Relaxed surfaces of MgNi2Ga2 (P-3m1)

Miller indices refer to the conventional cell with roughly a = 4.2 Å, c = 5.0 Å. A slab's termination, or an adsorbate's site, needn't be the most stable one. Unless it was free, the lattice is the bulk crystal's, which may come from another functional.

A (11-20) slab (8 Ga, 4 Mg and 8 Ni atoms), relaxed in RPBE:
20
Lattice="4.8783 0 0 0 7.3928 0 0 0 20.7224" pbc="T T F"
Mg 0 3.696 6.863
Ga 3.138 1.151 7.216
Ga 1.74 6.241 7.216
Ni 0.694 1.148 7.309
Ni 4.185 6.245 7.309
Ni 4.141 2.523 9.095
Ni 0.737 4.87 9.095
Ga 1.711 2.458 9.257
Ga 3.167 4.935 9.257
Mg 0 0 9.464
Mg 0 3.696 11.259
Ga 3.167 1.239 11.466
Ga 1.711 6.154 11.466
Ni 0.737 1.174 11.628
Ni 4.141 6.219 11.628
Ni 4.185 2.549 13.414
Ni 0.694 4.844 13.414
Ga 1.74 2.545 13.506
Ga 3.138 4.848 13.506
Mg 0 0 13.859

A (11-20) slab with H added as an adsorbate (16 Ga, 1 H, 8 Mg and 16 Ni atoms), relaxed in RPBE with the first 20 atoms held:
41
Lattice="4.8783 7.3928 0 -4.8783 7.3928 0 0 0 20.7224" pbc="T T F"
Mg 0 3.696 5.613
Mg 0 11.089 5.613
Ga -3.138 6.241 5.966
Ga 1.74 6.241 5.966
Ga -1.74 8.544 5.966
Ga 3.138 8.544 5.966
Ni 0.694 1.148 6.059
Ni -0.694 6.245 6.059
Ni 0.694 8.54 6.059
Ni -0.694 13.638 6.059
Ni -0.737 2.523 7.845
Ni 0.737 4.87 7.845
Ni -0.737 9.916 7.845
Ni 0.737 12.263 7.845
Ga -1.711 4.935 8.007
Ga 3.167 4.935 8.007
Ga -3.167 9.851 8.007
Ga 1.711 9.851 8.007
Mg 0 0 8.214
Mg 0 7.393 8.214
Mg 0 3.696 9.999
Mg 0 11.089 10.015
Ga 1.7 6.171 10.175
Ga 3.179 8.614 10.175
Ga -3.177 6.154 10.258
Ga -1.702 8.631 10.258
Ni 0.741 1.187 10.362
Ni -0.741 6.206 10.362
Ni 0.739 8.579 10.367
Ni -0.739 13.6 10.367
Ni -0.675 2.548 12.152
Ga -1.759 4.834 12.223
Ni 0.675 4.845 12.152
Ga 3.086 4.901 12.211
Ga 1.793 9.885 12.211
Ga -3.119 9.952 12.223
Ni -0.643 9.977 12.229
Ni 0.643 12.202 12.229
Mg -4.86 7.394 12.581
Mg -0.018 7.391 12.581
H 0 11.089 13.276

A (11-20) slab with H added as an adsorbate (16 Ga, 1 H, 8 Mg and 16 Ni atoms), relaxed in RPBE with the first 20 atoms held:
41
Lattice="4.8783 7.3928 0 -4.8783 7.3928 0 0 0 20.7224" pbc="T T F"
Mg 0 3.696 5.613
Mg 0 11.089 5.613
Ga -3.138 6.241 5.966
Ga 1.74 6.241 5.966
Ga -1.74 8.544 5.966
Ga 3.138 8.544 5.966
Ni 0.694 1.148 6.059
Ni -0.694 6.245 6.059
Ni 0.694 8.54 6.059
Ni -0.694 13.638 6.059
Ni -0.737 2.523 7.845
Ni 0.737 4.87 7.845
Ni -0.737 9.916 7.845
Ni 0.737 12.263 7.845
Ga -1.711 4.935 8.007
Ga 3.167 4.935 8.007
Ga -3.167 9.851 8.007
Ga 1.711 9.851 8.007
Mg 0 0 8.214
Mg 0 7.393 8.214
Mg -0.042 3.681 10.025
Mg -0.004 11.106 10.004
Ga 1.711 6.149 10.22
Ga -3.167 6.185 10.239
Ga -1.702 8.639 10.207
Ga 3.176 8.627 10.172
Ni 0.739 1.19 10.334
Ni -0.734 6.217 10.35
Ni 0.762 8.594 10.374
Ni -0.734 13.622 10.373
Ni 0.675 4.828 12.144
Ni -0.695 9.941 12.147
Ga 3.139 4.842 12.225
Ga -3.141 9.948 12.197
Ni 0.695 12.265 12.153
Ni -0.716 2.516 12.298
Ga -1.742 4.872 12.251
Ga 1.721 9.975 12.25
Mg -0.008 7.389 12.57
Mg 4.829 7.422 12.601
H 3.488 8.879 13.271
